Relaxed structures from a DFT study of a free-standing 0.66 nm thick (100) film of CoSi (P213); 12 atomic layers, both faces Co/Si-terminated and cut 0.87 Å above the next Co/Si layer, with 5.2 H atoms/nm² adsorbed in an ordered layer on the top face

They can include metastable forms, forms that only their symmetry keeps from distorting, and reference structures, such as a clean host or a free molecule. Many lattices were held, and may come from another functional.

A film (6 Co, 1 H and 6 Si atoms), relaxed in PBEsol:
13
Lattice="4.3833 0 0 0 4.3833 0 0 0 20.3" pbc="T T F"
Co 0.694 0.687 7.604
Si 1.5 2.869 7.566
Si 2.897 0.744 8.181
Co 3.729 2.904 8.384
Si 0.722 1.586 9.704
Co 1.622 3.809 9.689
Co 2.858 1.615 10.523
Si 3.747 3.768 10.514
Co 0.735 0.7 11.811
Si 1.543 2.916 12.075
Co 3.732 2.811 12.649
Si 2.983 0.641 12.692
H 3.876 3.173 14.085

A film (6 Co, 1 H and 6 Si atoms), relaxed in PBEsol:
13
Lattice="4.3833 0 0 0 4.3833 0 0 0 20.3" pbc="T T F"
Co 0.679 0.585 7.613
Si 1.484 2.767 7.568
Si 2.877 0.64 8.192
Co 3.713 2.802 8.391
Si 0.698 1.482 9.711
Co 1.576 3.7 9.703
Co 2.838 1.479 10.526
Si 3.716 3.661 10.505
Co 0.688 0.599 11.87
Si 1.554 2.822 11.999
Co 3.733 2.78 12.581
Si 2.928 0.572 12.695
H 1.233 0.679 13.318

A film (6 Co, 1 H and 6 Si atoms), relaxed in PBEsol:
13
Lattice="4.3833 0 0 0 4.3833 0 0 0 20.3" pbc="T T F"
Co 0.651 0.51 7.641
Si 1.452 2.688 7.606
Si 2.853 0.567 8.23
Co 3.681 2.726 8.419
Si 0.666 1.404 9.744
Co 1.557 3.625 9.72
Si 3.686 3.596 10.548
Co 2.805 1.438 10.572
Co 0.676 0.534 11.858
Si 1.493 2.772 12.027
Co 3.689 2.711 12.722
Si 2.921 0.519 12.751
H 3.046 1.844 13.903

A film (6 Co, 1 H and 6 Si atoms), relaxed in r2SCAN:
13
Lattice="4.3833 0 0 0 4.3833 0 0 0 20.3" pbc="T T F"
Co 0.652 0.503 7.64
Si 1.458 2.682 7.611
Si 2.853 0.567 8.226
Co 3.684 2.725 8.422
Si 0.668 1.407 9.741
Co 1.558 3.629 9.717
Co 2.805 1.443 10.572
Si 3.687 3.601 10.551
Co 0.672 0.546 11.853
Si 1.489 2.783 12.021
Co 3.681 2.715 12.729
Si 2.916 0.523 12.754
H 3.055 1.811 13.901

A film (6 Co, 1 H and 6 Si atoms, net moment 3.4 μB), relaxed in r2SCAN:
13
Lattice="4.3833 0 0 0 4.3833 0 0 0 20.3" pbc="T T F"
Co 0.646 0.501 7.6
Si 1.475 2.701 7.573
Si 2.84 0.568 8.166
Co 3.704 2.714 8.446
Si 0.681 1.423 9.738
Co 1.582 3.663 9.719
Si 3.707 3.616 10.535
Co 2.8 1.485 10.62
Co 0.654 0.535 11.849
Si 1.504 2.795 12.059
Si 2.874 0.512 12.738
Co 3.72 2.716 12.796
H 2.992 1.705 13.899

A film (6 Co, 1 H and 6 Si atoms), relaxed in PBEsol:
13
Lattice="4.3833 0 0 0 4.3833 0 0 0 20.3" pbc="T T F"
Co 0.669 0.638 7.618
Si 1.476 2.82 7.573
Si 2.867 0.696 8.192
Co 3.705 2.857 8.39
Si 0.677 1.535 9.723
Co 1.569 3.756 9.698
Co 2.816 1.557 10.524
Si 3.72 3.734 10.5
Co 0.692 0.672 11.876
Si 1.588 2.94 12
Co 3.769 2.822 12.605
Si 2.907 0.617 12.67
H 0.529 1.752 13.147

A film (6 Co, 1 H and 6 Si atoms), relaxed in r2SCAN:
13
Lattice="4.3833 0 0 0 4.3833 0 0 0 20.3" pbc="T T F"
Co 0.67 0.633 7.622
Si 1.482 2.815 7.585
Si 2.867 0.694 8.192
Co 3.708 2.854 8.396
Si 0.674 1.535 9.725
Co 1.563 3.756 9.7
Co 2.813 1.556 10.527
Si 3.714 3.732 10.506
Co 0.687 0.665 11.874
Si 1.588 2.941 11.999
Co 3.762 2.817 12.61
Si 2.899 0.609 12.668
H 0.56 1.791 13.113

A film (6 Co, 1 H and 6 Si atoms, net moment 3.3 μB), relaxed in r2SCAN:
13
Lattice="4.3833 0 0 0 4.3833 0 0 0 20.3" pbc="T T F"
Si 1.485 2.825 7.543
Co 0.65 0.623 7.567
Si 2.843 0.684 8.124
Co 3.715 2.835 8.41
Si 0.679 1.537 9.704
Co 1.593 3.778 9.702
Si 3.725 3.731 10.5
Co 2.798 1.584 10.562
Co 0.669 0.649 11.852
Si 1.595 2.945 12.051
Si 2.885 0.622 12.684
Co 3.77 2.794 12.668
H 0.578 1.79 13.147
